Relaxed structures: P63/m Nb3Te4(11-20) on P63/mcm Ti5Si3(0001)

2 cells of Nb3Te4(11-20) on 3 of Ti5Si3(0001), with [0001] along [11-20]; the film is strained by +3.8% and +2.0% in the plane and −2.6% along its normal. The learned potential PET-MAD placed the film on the substrate, for up to three pairs of terminations. DFT then relaxed up to 6 Å on each side of the interface, with the rest of the substrate held and the rest of the film rigid, and the same atoms of each slab alone.

The interface (36 Nb, 45 Si, 48 Te and 75 Ti atoms), relaxed in r2SCAN+rVV10:
204
Lattice="7.44 0 0 -3.72 19.3296 0 0 0 40.96" pbc="T T F"
Si 2.897 0.001 6.511
Si 5.994 2.507 6.512
Si 2.274 3.939 6.513
Si -0.823 6.444 6.511
Si 2.274 8.951 6.512
Si -1.446 10.382 6.513
Si 2.897 12.887 6.511
Si -1.447 15.394 6.512
Si 2.274 16.825 6.513
Ti 5.627 0.003 6.612
Ti 0.911 1.574 6.607
Ti 4.629 4.874 6.611
Ti 1.907 6.446 6.612
Ti 4.631 8.018 6.607
Ti 0.909 11.318 6.611
Ti -1.813 12.89 6.612
Ti 0.911 14.461 6.607
Ti -2.811 17.761 6.611
Ti 3.72 2.148 7.577
Ti -0.001 4.296 7.576
Ti 0 8.591 7.577
Ti 3.719 10.739 7.576
Ti 3.72 15.034 7.577
Ti -0.001 17.182 7.576
Ti 1.845 -0.001 9.03
Si 4.505 0 8.995
Ti 6.518 1.597 9.032
Si 1.468 2.542 8.993
Si 5.188 3.9 8.995
Ti 2.799 4.844 9.033
Si 0.785 6.443 8.995
Ti 5.565 6.442 9.03
Ti 2.797 8.041 9.032
Si 5.188 8.985 8.993
Si 1.468 10.343 8.995
Ti -0.921 11.288 9.033
Ti 1.845 12.885 9.03
Si 4.505 12.887 8.995
Ti -0.923 14.484 9.032
Si 1.468 15.428 8.993
Si -2.252 16.786 8.995
Ti 2.799 17.731 9.033
Ti 3.72 2.148 10.265
Ti 0 4.295 10.264
Ti 0 8.591 10.265
Ti 3.72 10.738 10.264
Ti 3.72 15.034 10.265
Ti 0 17.181 10.264
Si 2.918 0 11.545
Ti 5.58 0 11.545
Ti 0.93 1.611 11.545
Si 5.981 2.527 11.545
Si 2.261 3.916 11.545
Ti 4.65 4.832 11.545
Si -0.802 6.443 11.545
Ti 1.86 6.443 11.545
Ti 4.65 8.054 11.545
Si 2.261 8.97 11.545
Si -1.459 10.36 11.545
Ti 0.93 11.275 11.545
Ti -1.86 12.886 11.545
Si 2.918 12.886 11.545
Ti 0.93 14.498 11.545
Si -1.459 15.413 11.545
Si 2.261 16.803 11.545
Ti -2.79 17.718 11.545
Ti 3.746 2.125 12.81
Ti 0.007 4.308 12.797
Ti -0.019 8.602 12.837
Ti 3.7 10.738 12.833
Ti 3.724 15.02 12.815
Ti 0.008 17.192 12.827
Ti 1.843 0.001 14.025
Si 1.49 2.558 14.003
Si 5.2 3.916 14.032
Ti 1.833 12.866 14.047
Ti 6.539 1.615 14.1
Ti 2.803 4.875 14.085
Ti 5.574 6.445 14.089
Si 0.777 6.457 14.062
Ti 2.768 8.051 14.118
Si 5.148 8.973 14.109
Si 1.432 10.343 14.126
Ti -0.963 11.269 14.14
Si 4.473 12.865 14.144
Ti -0.94 14.44 14.074
Si 1.455 15.388 14.058
Si -2.243 16.77 14.112
Ti 2.807 17.712 14.142
Si 4.519 0.001 14.178
Ti 3.743 2.218 15.381
Ti 0.03 4.288 15.369
Ti 3.685 15.042 15.391
Ti 0.048 17.109 15.384
Ti -0.063 8.596 15.454
Ti 3.673 10.695 15.478
Si 3.022 -0.001 16.422
Ti 1.062 1.695 16.394
Ti 4.646 4.846 16.418
Ti 1.743 6.452 16.503
Si 2.868 12.921 16.524
Ti 4.595 8.041 16.576
Ti 0.839 11.291 16.587
Ti -1.979 12.858 16.648
Ti 0.836 14.4 16.568
Si -1.514 15.355 16.624
Ti 5.642 0 16.656
Si 6.046 2.59 16.709
Si 2.282 3.995 16.71
Si -0.847 6.394 16.651
Si 2.187 8.944 16.715
Si 2.323 16.755 16.713
Ti -2.685 17.671 16.654
Si -1.539 10.359 16.752
Ti -0.02 17.008 17.912
Ti 3.869 2.38 17.966
Ti 0.038 4.338 17.99
Ti -0.29 8.351 18.075
Ti 3.785 14.933 18.128
Ti 3.433 11.157 18.183
Te 0.499 0.274 18.553
Te 0.542 19.301 19.104
Nb 2.754 17.341 19.297
Te 1.118 10.127 19.397
Te 1.073 14.98 19.375
Te 4.851 9.415 19.58
Nb -1.825 17.605 19.696
Nb 2.229 1.803 20.147
Nb 6.276 1.829 20.114
Te 4.285 3.799 20.398
Nb 4.703 12.281 20.476
Nb 0.971 12.484 20.616
Te 0.622 4.002 20.667
Te -2.942 15.403 20.733
Nb -0.876 10.349 21.544
Nb 2.94 10.328 21.493
Te -0.967 7.181 21.685
Te 2.695 7.238 21.664
Te 2.64 18.957 21.867
Te -1.143 19.095 22.027
Nb 0.592 1.757 22.418
Nb 4.568 1.755 22.399
Te -0.911 12.945 22.535
Te 2.818 12.883 22.559
Nb 4.523 5.769 23.146
Nb 0.873 5.736 23.174
Te 0.915 9.857 23.742
Te 2.678 3.483 23.763
Te 6.355 3.553 23.813
Te 4.636 9.848 23.764
Nb -1.014 7.629 24.45
Nb 2.706 7.629 24.45
Te 0.848 0.248 24.928
Te 4.568 0.248 24.928
Nb -1.014 11.611 25.27
Nb 2.706 11.611 25.27
Nb 0.852 2.877 25.914
Nb 4.572 2.877 25.914
Te 0.847 6.135 25.906
Te 4.567 6.135 25.906
Te 0.848 13.605 25.91
Te 4.568 13.605 25.91
Nb 2.709 0.797 26.928
Nb 6.429 0.797 26.928
Te -1.014 9.389 26.938
Te 2.706 9.389 26.938
Te -1.01 16.862 26.948
Te 2.709 16.862 26.948
Nb 0.846 11.384 27.582
Nb 4.566 11.384 27.582
Te 2.71 3.42 27.917
Te 6.43 3.42 27.917
Nb -2.87 15.366 28.404
Nb 0.85 15.366 28.404
Te 0.852 0.214 29.112
Te 4.572 0.214 29.112
Te -1.009 13.087 29.093
Te 2.711 13.087 29.093
Nb -1.014 17.301 29.684
Nb 2.706 17.301 29.684
Te 0.849 9.61 30.031
Te 4.569 9.61 30.031
Nb 2.707 2.061 30.473
Nb 6.426 2.061 30.473
Te 0.847 4.21 30.831
Te 4.567 4.21 30.831
Nb 0.849 12.145 31.177
Nb 4.569 12.145 31.177
Te -2.873 15.828 31.154
Te 0.847 15.828 31.154
Nb -1.011 10.115 31.997
Nb 2.709 10.115 31.997
Te 2.709 0.088 32.474
Te 6.429 0.088 32.474
Nb 0.848 2.171 32.69
Nb 4.567 2.171 32.69
Te -1.005 7.38 33.052
Te 2.715 7.38 33.052
Te -1.011 12.554 33.221
Te 2.709 12.554 33.221
Nb 0.855 5.317 33.286
Nb 4.575 5.317 33.286
Te 2.712 3.619 34.56
Te 6.432 3.619 34.56

The strained slab of P63/m Nb3Te4(11-20) alone (36 Nb and 48 Te atoms), relaxed in r2SCAN+rVV10:
84
Lattice="7.44 0 0 -3.72 19.3296 0 0 0 30.24" pbc="T T F"
Te 4.582 0.004 6.962
Te -2.859 19.122 7.16
Te 4.58 10.383 8.131
Te -2.859 15.595 8.201
Nb -0.731 17.521 8.287
Nb 2.453 17.521 8.288
Te 0.86 10.18 8.452
Nb 2.669 1.393 8.856
Nb 6.495 1.395 8.856
Te 0.861 15.39 8.879
Te 4.582 3.449 9.044
Te 0.862 3.512 9.091
Nb 4.58 12.723 9.519
Nb 0.86 12.614 9.617
Nb -1.192 10.634 10.347
Nb 2.911 10.634 10.347
Te -1.02 7.169 10.422
Te 2.743 7.169 10.422
Te -1.015 18.669 10.735
Te 2.738 18.671 10.736
Nb 0.863 1.499 11.046
Nb 4.58 1.453 11.035
Te -1.016 13.175 11.512
Te 2.736 13.175 11.512
Nb 0.861 5.693 11.88
Nb 4.582 5.672 11.892
Te 2.723 3.39 12.442
Te 6.441 3.389 12.441
Te 0.859 9.886 12.432
Te 4.579 9.845 12.529
Nb -1.001 7.581 13.183
Nb 2.719 7.581 13.183
Te 0.861 0.199 13.661
Te 4.581 0.199 13.661
Nb -1.001 11.562 14.003
Nb 2.719 11.562 14.003
Nb 0.865 2.828 14.647
Nb 4.585 2.828 14.647
Te 0.86 6.087 14.638
Te 4.58 6.087 14.638
Te 0.861 13.556 14.643
Te 4.581 13.556 14.643
Nb 2.722 0.749 15.661
Nb 6.442 0.749 15.661
Te -1.002 9.34 15.671
Te 2.719 9.34 15.671
Te -0.997 16.813 15.681
Te 2.722 16.813 15.681
Nb 0.859 11.335 16.315
Nb 4.579 11.335 16.315
Te 2.723 3.371 16.65
Te 6.443 3.371 16.65
Nb -2.857 15.317 17.137
Nb 0.863 15.317 17.137
Te 0.865 0.165 17.845
Te 4.585 0.165 17.845
Te -0.996 13.038 17.826
Te 2.724 13.038 17.826
Nb -1.001 17.253 18.417
Nb 2.719 17.253 18.417
Te 0.862 9.562 18.764
Te 4.582 9.562 18.764
Nb 2.72 2.012 19.206
Nb 6.44 2.012 19.206
Te 0.86 4.161 19.564
Te 4.58 4.161 19.564
Nb 0.862 12.096 19.91
Nb 4.582 12.096 19.91
Te -2.86 15.78 19.887
Te 0.86 15.78 19.887
Nb -0.998 10.067 20.73
Nb 2.722 10.067 20.73
Te 2.722 0.04 21.207
Te 6.442 0.04 21.207
Nb 0.861 2.122 21.423
Nb 4.581 2.122 21.423
Te -0.992 7.332 21.785
Te 2.728 7.332 21.785
Nb 0.868 5.269 22.019
Nb 4.588 5.269 22.019
Te -0.998 12.506 21.954
Te 2.722 12.506 21.954
Te 2.725 3.571 23.293
Te 6.445 3.571 23.293

The interface (36 Nb, 45 Si, 48 Te and 75 Ti atoms), relaxed in r2SCAN+rVV10:
204
Lattice="7.44 0 0 -3.72 19.3296 0 0 0 43.2" pbc="T T F"
Ti 3.716 2.153 7.26
Ti -0.004 8.596 7.26
Ti 3.716 15.04 7.26
Si 2.938 0.02 8.413
Si 5.954 2.534 8.414
Si 2.268 3.892 8.418
Si -0.782 6.463 8.413
Si 2.234 8.978 8.414
Si -1.452 10.335 8.418
Si 2.938 12.907 8.413
Si -1.486 15.421 8.414
Si 2.268 16.779 8.418
Ti 5.614 0.019 8.646
Ti 0.928 1.572 8.645
Ti 4.617 4.86 8.647
Ti 1.894 6.462 8.646
Ti 4.648 8.015 8.645
Ti 0.898 11.303 8.647
Ti -1.826 12.906 8.646
Ti 0.928 14.459 8.645
Ti -2.822 17.746 8.647
Ti -0.003 4.296 9.591
Ti 3.717 10.739 9.591
Ti -0.003 17.182 9.591
Ti 3.721 2.148 9.743
Ti 0.001 8.591 9.743
Ti 3.721 15.034 9.743
Ti 1.859 0.005 11.008
Ti 6.507 1.605 11.007
Si 1.445 2.544 11.032
Si 5.2 3.919 11.033
Ti 2.797 4.831 11.008
Si 0.795 6.422 11.033
Ti 5.579 6.448 11.008
Ti 2.787 8.048 11.007
Si 5.165 8.988 11.032
Si 1.48 10.362 11.033
Ti -0.923 11.274 11.008
Ti 1.859 12.891 11.008
Si 4.515 12.866 11.033
Ti -0.933 14.491 11.007
Si 1.445 15.431 11.032
Si -2.24 16.805 11.033
Ti 2.797 17.717 11.008
Si 0.795 19.309 11.033
Ti 3.719 2.148 12.281
Ti -0.001 4.295 12.284
Ti -0.001 8.591 12.281
Ti 3.719 10.738 12.284
Ti 3.719 15.034 12.281
Ti -0.001 17.181 12.284
Si 2.918 0 13.557
Ti 5.58 0 13.557
Ti 0.93 1.611 13.557
Si 5.981 2.527 13.557
Si 2.261 3.916 13.557
Ti 4.65 4.832 13.557
Si -0.802 6.443 13.557
Ti 1.86 6.443 13.557
Ti 4.65 8.054 13.557
Si 2.261 8.97 13.557
Si -1.459 10.36 13.557
Ti 0.93 11.275 13.557
Ti -1.86 12.886 13.557
Si 2.918 12.886 13.557
Ti 0.93 14.498 13.557
Si -1.459 15.413 13.557
Si 2.261 16.803 13.557
Ti -2.79 17.718 13.557
Ti 3.727 2.102 14.822
Ti 0.034 4.293 14.839
Ti -0.01 8.618 14.845
Ti 3.714 15.014 14.845
Ti -0.003 17.208 14.85
Ti 3.739 10.745 14.877
Ti 2.829 4.89 15.937
Si 5.22 3.887 15.992
Ti 5.557 6.455 16.041
Ti 1.821 12.921 16.041
Ti 1.844 0.014 16.068
Ti 6.549 1.527 16.138
Si 0.759 6.463 16.111
Ti 2.787 8.06 16.13
Si 1.482 10.406 16.109
Ti -0.974 14.488 16.136
Si 1.422 15.446 16.084
Si -2.271 16.803 16.055
Ti 2.772 17.707 16.114
Si 1.483 2.569 16.179
Si 5.181 9.008 16.223
Ti -0.928 11.323 16.185
Si 4.455 12.87 16.241
Si 0.77 19.283 16.247
Ti 3.808 2.159 17.352
Ti 0.106 8.708 17.396
Ti 3.688 15.095 17.424
Ti -0.068 4.295 17.515
Ti 3.659 10.655 17.625
Ti -0.098 17.098 17.559
Si 2.324 3.9 18.238
Ti 4.616 5.018 18.303
Si -0.728 6.557 18.446
Si 2.961 0.004 18.505
Ti 1.888 6.488 18.467
Si 2.908 12.904 18.452
Ti 0.855 14.474 18.452
Ti -2.871 17.721 18.457
Si 5.98 2.491 18.636
Ti 0.995 1.615 18.693
Si -1.465 10.32 18.699
Ti -1.967 12.86 18.738
Si 2.169 16.763 18.66
Ti 4.636 8.005 18.767
Ti 0.903 11.237 18.758
Si -1.57 15.411 18.802
Ti 1.856 19.32 18.827
Si 2.245 8.994 18.967
Ti 3.694 2.107 19.941
Ti -0.039 8.555 20.082
Ti 3.38 14.97 20.054
Te 1.284 3.647 20.643
Te 4.797 4.404 20.826
Te -3.312 19.078 20.825
Nb -0.34 5.9 20.883
Te 0.933 13.268 20.895
Nb 2.644 6.111 20.951
Nb -1.772 10.508 21.301
Te 4.784 13.077 21.428
Nb 6.454 2.197 21.468
Te 4.954 7.812 21.588
Te 4.481 0.017 21.763
Nb 0.952 10.645 21.918
Nb 2.118 1.561 22.139
Te 1.113 7.721 22.514
Te -0.873 15.982 23.09
Te 2.805 16.102 23.073
Nb -0.505 12.999 23.206
Nb 2.499 13.094 23.178
Te 2.761 3.965 23.501
Te 6.55 4.33 23.471
Nb 4.874 2.053 23.756
Te 2.986 10.474 23.803
Te -0.855 10.386 23.973
Nb 0.533 2.154 24.143
Nb -2.691 17.413 24.627
Nb 0.885 17.456 24.622
Te 2.736 0.428 25.089
Te 4.675 13.391 25.172
Te 6.478 0.203 25.267
Te 0.984 13.421 25.443
Nb -0.919 15.598 25.915
Nb 2.801 15.598 25.915
Te 0.943 3.65 26.393
Te 4.663 3.65 26.393
Nb -0.919 11.616 26.735
Nb 2.801 11.616 26.735
Nb 0.947 1.021 27.379
Nb 4.667 1.021 27.379
Te 0.943 9.622 27.375
Te 4.663 9.622 27.375
Te -2.777 17.092 27.37
Te 0.943 17.092 27.37
Nb 2.804 3.1 28.393
Nb 6.524 3.1 28.393
Te -0.915 6.365 28.413
Te 2.805 6.365 28.413
Te -0.919 13.838 28.402
Te 2.801 13.838 28.402
Nb 0.941 11.843 29.047
Nb 4.661 11.843 29.047
Te 2.805 0.477 29.382
Te 6.525 0.477 29.382
Nb 0.945 7.861 29.869
Nb 4.665 7.861 29.869
Te 0.947 3.684 30.577
Te 4.667 3.684 30.577
Te -0.914 10.14 30.558
Te 2.806 10.14 30.558
Nb -0.919 5.926 31.149
Nb 2.801 5.926 31.149
Te 0.944 13.617 31.496
Te 4.664 13.617 31.496
Nb 2.802 1.837 31.938
Nb 6.522 1.837 31.938
Te -2.778 19.017 32.296
Te 0.942 19.017 32.296
Te 0.942 7.399 32.619
Te 4.662 7.399 32.619
Nb 0.944 11.082 32.642
Nb 4.664 11.082 32.642
Nb -0.916 13.112 33.462
Nb 2.804 13.112 33.462
Te 2.804 3.809 33.939
Te 6.524 3.809 33.939
Nb 0.943 1.727 34.155
Nb 4.663 1.727 34.155
Te -0.91 15.847 34.517
Te 2.81 15.847 34.517
Te -0.916 10.673 34.686
Te 2.805 10.673 34.686
Nb -2.77 17.91 34.751
Nb 0.95 17.91 34.751
Te 2.807 0.278 36.025
Te 6.527 0.278 36.025

The interface (36 Nb, 45 Si, 48 Te and 75 Ti atoms), relaxed in r2SCAN+rVV10:
204
Lattice="7.44 0 0 -3.72 19.3296 0 0 0 43.2" pbc="T T F"
Ti 3.717 2.154 7.418
Ti -0.004 4.294 7.418
Ti -0.003 8.597 7.418
Ti 3.716 10.737 7.418
Ti 3.717 15.04 7.418
Ti -0.004 17.18 7.418
Si 2.938 0.001 8.592
Si 5.97 2.546 8.598
Si 2.251 3.902 8.595
Si -0.782 6.444 8.592
Si 2.25 8.989 8.598
Si -1.47 10.345 8.595
Si 2.938 12.887 8.592
Si -1.47 15.432 8.598
Si 2.251 16.789 8.595
Ti 5.593 0.002 8.837
Ti 0.925 1.598 8.836
Ti 4.643 4.849 8.836
Ti 1.873 6.446 8.837
Ti 4.645 8.041 8.836
Ti 0.923 11.292 8.836
Ti -1.847 12.889 8.837
Ti 0.925 14.485 8.836
Ti -2.797 17.735 8.836
Ti 3.72 2.147 9.915
Ti -0.001 4.296 9.915
Ti 0 8.59 9.915
Ti 3.719 10.739 9.915
Ti 3.72 15.033 9.915
Ti -0.001 17.183 9.915
Ti 1.859 -0.002 11.216
Ti 6.512 1.607 11.216
Ti 2.793 4.834 11.217
Ti 5.579 6.441 11.216
Ti 2.792 8.05 11.216
Ti -0.927 11.277 11.217
Ti 1.859 12.885 11.216
Ti -0.928 14.493 11.216
Ti 2.793 17.72 11.217
Si 4.521 -0.001 11.258
Si 1.461 2.529 11.256
Si 5.181 3.912 11.257
Si 0.801 6.442 11.258
Si 5.181 8.973 11.256
Si 1.461 10.355 11.257
Si 4.521 12.885 11.258
Si 1.461 15.416 11.256
Si -2.259 16.798 11.257
Ti 3.72 2.148 12.493
Ti -0.001 4.295 12.493
Ti 0 8.591 12.493
Ti 3.719 10.738 12.493
Ti 3.72 15.034 12.493
Ti -0.001 17.181 12.493
Si 2.918 0 13.771
Ti 5.58 0 13.771
Ti 0.93 1.611 13.771
Si 5.981 2.527 13.771
Si 2.261 3.916 13.771
Ti 4.65 4.832 13.771
Si -0.802 6.443 13.771
Ti 1.86 6.443 13.771
Ti 4.65 8.054 13.771
Si 2.261 8.97 13.771
Si -1.459 10.36 13.771
Ti 0.93 11.275 13.771
Ti -1.86 12.886 13.771
Si 2.918 12.886 13.771
Ti 0.93 14.498 13.771
Si -1.459 15.413 13.771
Si 2.261 16.803 13.771
Ti -2.79 17.718 13.771
Ti 3.73 2.122 15.082
Ti 0.015 4.335 15.08
Ti -0.01 8.578 15.07
Ti 3.74 10.755 15.062
Ti 3.732 15.038 15.085
Ti -0.042 17.188 15.085
Ti 6.502 1.461 16.122
Si 1.436 2.534 16.244
Ti 1.823 12.894 16.202
Ti -1.945 19.315 16.159
Ti 2.843 4.88 16.272
Ti 5.591 6.435 16.31
Ti 2.795 8.088 16.35
Si 1.464 10.353 16.294
Ti -0.936 11.322 16.295
Si 1.459 15.407 16.27
Si 5.219 3.862 16.351
Si 0.799 6.471 16.423
Si 5.199 8.999 16.391
Si 4.456 12.922 16.435
Ti -0.953 14.494 16.439
Si -2.278 16.786 16.443
Ti 2.76 17.733 16.51
Si 0.687 19.304 16.459
Ti 3.721 10.74 17.723
Ti 3.492 2.206 17.78
Ti 0.129 4.236 17.801
Ti 0.02 8.655 17.77
Ti 3.66 15.14 17.786
Ti 0.088 17.011 17.772
Si 5.926 2.486 18.328
Ti 0.639 1.164 18.429
Si -0.885 19.18 18.513
Ti 0.884 11.374 18.638
Si 2.926 12.905 18.619
Si 2.472 4.486 18.716
Ti 0.949 14.493 18.73
Ti 4.807 4.852 18.762
Si -0.763 6.463 18.801
Si -1.47 10.377 18.844
Ti 5.385 0.016 18.94
Ti 4.64 8.091 18.874
Si 2.271 9.134 18.911
Ti -1.937 12.924 18.882
Ti 1.782 6.751 18.995
Ti -2.893 17.763 19.025
Si -1.488 15.458 19.064
Si 2.155 16.759 19.336
Te 0.861 3.151 20.316
Te 4.556 2.6 20.482
Nb 2.349 0.849 20.76
Nb 3.861 15.421 20.777
Te 0.667 12.801 20.91
Nb 6.852 0.915 21.085
Nb 6.333 4.893 21.332
Nb 2.925 4.837 21.374
Te 4.546 12.75 21.392
Nb 0.855 15.518 21.604
Te 0.893 18.527 21.585
Te 0.931 6.864 21.753
Te 4.602 7.087 21.755
Te -2.812 18.095 21.797
Te -0.969 10.179 23.008
Te 2.657 10.198 22.992
Nb 2.369 13.241 23.021
Nb -0.725 13.252 23.164
Te 2.702 2.801 23.308
Te 6.473 2.818 23.301
Te 2.762 15.858 23.537
Nb 0.868 4.853 23.676
Nb 4.617 4.867 23.66
Te -0.969 15.866 23.716
Nb 0.881 8.731 24.499
Nb 4.549 8.775 24.459
Te 2.742 6.546 25.094
Te -0.988 6.565 25.087
Te 4.559 12.9 25.052
Te 0.888 12.831 25.304
Nb -0.985 10.667 25.763
Nb 2.735 10.667 25.763
Te 0.877 3.285 26.241
Te 4.597 3.285 26.241
Nb -0.986 14.649 26.583
Nb 2.735 14.649 26.583
Nb 0.881 5.915 27.227
Nb 4.601 5.915 27.227
Te 0.876 9.173 27.218
Te 4.596 9.173 27.218
Te -2.843 16.643 27.223
Te 0.877 16.643 27.223
Nb 2.738 3.835 28.241
Nb 6.458 3.835 28.241
Te 2.738 0.57 28.261
Te 6.458 0.57 28.261
Te -0.986 12.426 28.25
Te 2.734 12.426 28.25
Nb 0.875 14.422 28.895
Nb 4.595 14.422 28.895
Te -0.981 6.458 29.23
Te 2.739 6.458 29.23
Nb -2.841 18.404 29.717
Nb 0.879 18.404 29.717
Te 0.881 3.252 30.425
Te 4.601 3.252 30.425
Te -0.98 16.125 30.406
Te 2.74 16.125 30.406
Nb 2.735 1.009 30.997
Nb 6.455 1.009 30.997
Te 0.878 12.648 31.344
Te 4.598 12.648 31.344
Nb 2.735 5.099 31.786
Nb 6.455 5.099 31.786
Te 0.876 7.247 32.144
Te 4.596 7.247 32.144
Nb -2.842 15.182 32.49
Nb 0.878 15.182 32.49
Te -2.844 18.866 32.467
Te 0.876 18.866 32.467
Nb -0.982 13.153 33.31
Nb 2.738 13.153 33.31
Te 2.738 3.126 33.787
Te 6.458 3.126 33.787
Nb 0.876 5.208 34.003
Nb 4.596 5.208 34.003
Te -0.976 10.418 34.365
Te 2.744 10.418 34.365
Te -0.982 15.592 34.534
Te 2.738 15.592 34.534
Nb 0.884 8.355 34.599
Nb 4.604 8.355 34.599
Te -0.979 6.657 35.873
Te 2.741 6.657 35.873
